Relaxed surfaces of HgAsO3 (P-31m)

Miller indices refer to the conventional cell with roughly a = 4.8 Å, c = 7.6 Å. A slab's termination, or an adsorbate's site, needn't be the most stable one. Unless it was free, the lattice is the bulk crystal's, which may come from another functional.

A (10-11) slab (6 As, 6 Hg and 18 O atoms), relaxed in r2SCAN+rVV10 with the first 10 atoms held:
30
Lattice="4.8467 0 0 2.4233 8.7214 0 0 0 24.191" pbc="T T F"
O 5.439 2.229 10.749
O 3.931 8.39 11.152
As 4.847 0.657 11.482
Hg 2.423 3.565 11.483
O 3.339 1.466 12.139
O 6.355 7.896 12.052
Hg 2.423 5.797 12.708
As 4.847 8.705 12.709
O 0.915 0.972 13.039
O 4.254 7.133 13.442
O 2.814 4.204 6.949
O 3.902 1.851 7.513
Hg 4.053 5.673 7.916
As 2.475 2.889 7.98
O 1.532 1.349 8.24
O 5.752 3.612 8.574
As 4.876 2.077 8.999
Hg 5.046 7.824 8.955
O 3.382 3.115 9.477
O 4.261 0.46 9.725
O 3.009 0.181 14.466
O 6.311 6.247 14.714
Hg 4.647 1.538 15.236
As 4.818 7.286 15.192
O 3.941 5.75 15.617
O 3.315 8.013 15.951
As 2.372 6.473 16.211
Hg 5.641 3.689 16.276
O 5.791 7.511 16.678
O 2.033 5.159 17.242

A (10-12) slab (8 As, 8 Hg and 24 O atoms), relaxed in r2SCAN+rVV10:
40
Lattice="4.8467 0 0 0 11.3541 0 0 0 24.6195" pbc="T T F"
O 0.661 1.799 6.752
O 4.32 10.466 7.326
As 4.615 0.785 7.748
Hg 0.219 3.73 7.711
O 3.328 1.678 8.305
O 1.529 8.957 8.273
Hg 4.792 6.011 8.896
O 3.957 8.159 8.901
As 0.074 9.746 8.95
O 0.674 0.174 9.126
As 2.434 8.652 9.821
O 3.374 10.236 9.845
O 1.875 6.914 10.038
Hg 2.643 0.903 10.468
O 0.937 9.425 10.524
O 3.935 5.789 11.217
O 3.049 8.338 11.527
As 2.44 6.657 11.795
Hg 2.368 2.954 11.925
O 1.504 5.088 11.962
O 0.92 7.251 12.658
Hg 0.055 9.385 12.695
As 4.83 5.682 12.824
O 4.221 4.001 13.092
O 3.335 6.549 13.402
O 1.487 2.914 14.095
Hg 4.627 0.082 14.152
O 0.548 5.425 14.581
O 3.896 2.103 14.775
As 4.836 3.687 14.798
O 1.749 0.811 15.493
As 2.349 2.593 15.669
O 3.313 4.18 15.718
Hg 2.478 6.328 15.724
O 0.895 3.382 16.346
O 3.942 10.661 16.315
As 2.655 0.199 16.871
Hg 2.205 8.609 16.908
O 2.95 1.873 17.294
O 1.763 10.54 17.867

A (10-10) slab (6 As, 6 Hg and 18 O atoms), relaxed in r2SCAN+rVV10:
30
Lattice="4.8467 0 0 0 7.6449 0 0 0 25.706" pbc="T T F"
O 1.13 2.86 6.687
O 3.716 4.785 6.687
As 0 3.822 7.434
Hg 2.047 1.267 8.103
Hg 2.799 6.378 8.103
O 4.158 2.803 8.691
O 0.689 4.842 8.691
As 0 3.822 10.127
O 1.488 2.78 10.227
O 3.359 4.865 10.227
O 3.925 2.799 11.298
O 0.921 4.846 11.298
As 2.423 3.822 11.439
Hg 0.112 1.264 12.853
O 1.827 2.805 12.853
O 3.02 4.839 12.853
Hg 4.734 6.381 12.853
As 2.423 3.822 14.267
O 3.925 2.799 14.408
O 0.921 4.846 14.408
O 1.488 2.78 15.479
O 3.359 4.865 15.479
As 0 3.822 15.579
O 4.158 2.803 17.015
O 0.689 4.842 17.015
Hg 2.047 1.267 17.603
Hg 2.799 6.378 17.603
As 0 3.822 18.272
O 1.13 2.86 19.019
O 3.716 4.785 19.019
